Relaxed crystal structures

AgNb3O8 (P21/c), relaxed in r2SCAN:
{"group": "P2_1/c", "cell": {"a": 7.731, "b": 5.172, "c": 15.772, "beta": 107.23}, "sites": [["Ag", "4e", 0.2242, 0.238, 0.0753], ["Nb", "4e", 0.0126, 0.7325, 0.1676], ["Nb", "4e", 0.2605, 0.7383, 0.4203], ["Nb", "4e", 0.496, 0.2335, 0.3312], ["O", "4e", -0.0266, 0.0384, 0.0987], ["O", "4e", 0.0756, 0.591, 0.7807], ["O", "4e", 0.1443, 0.0435, 0.4408], ["O", "4e", 0.2336, 0.6365, 0.158], ["O", "4e", 0.2908, 0.0842, 0.843], ["O", "4e", 0.3667, 0.6391, 0.5352], ["O", "4e", 0.4272, 0.0665, 0.2226], ["O", "4e", 0.452, 0.5776, 0.8916]]}

AuTa3O8 (P21/c), relaxed in r2SCAN:
{"group": "P2_1/c", "cell": {"a": 7.646, "b": 5.167, "c": 16.319, "beta": 109.13}, "sites": [["Au", "4e", 0.1028, 0.2585, 0.0338], ["Ta", "4e", -0.009, 0.7705, 0.1698], ["Ta", "4e", 0.2906, 0.7553, 0.4185], ["Ta", "4e", 0.5214, 0.2596, 0.3329], ["O", "4e", -0.0309, 0.1048, 0.1116], ["O", "4e", 0.079, 0.55, 0.7797], ["O", "4e", 0.185, 0.0915, 0.4364], ["O", "4e", 0.2151, 0.6855, 0.156], ["O", "4e", 0.2945, 0.0597, 0.8427], ["O", "4e", 0.3757, 0.6502, 0.5322], ["O", "4e", 0.4396, 0.0786, 0.2278], ["O", "4e", 0.4719, 0.5662, 0.8875]]}

CuTa3O8 (P21/c), relaxed in r2SCAN:
{"group": "P2_1/c", "cell": {"a": 7.505, "b": 5.071, "c": 15.331, "beta": 107.15}, "sites": [["Cu", "4e", 0.2334, 0.2452, 0.0779], ["Ta", "4e", 0.0074, 0.7434, 0.1631], ["Ta", "4e", 0.2504, 0.7457, 0.4209], ["Ta", "4e", 0.504, 0.2423, 0.3343], ["O", "4e", 0.0007, 0.067, 0.0988], ["O", "4e", 0.0844, 0.5862, 0.7845], ["O", "4e", 0.147, 0.0681, 0.4512], ["O", "4e", 0.2326, 0.6092, 0.1549], ["O", "4e", 0.2779, 0.083, 0.8457], ["O", "4e", 0.3539, 0.6096, 0.5381], ["O", "4e", 0.4225, 0.0688, 0.22], ["O", "4e", 0.457, 0.5747, 0.8978]]}
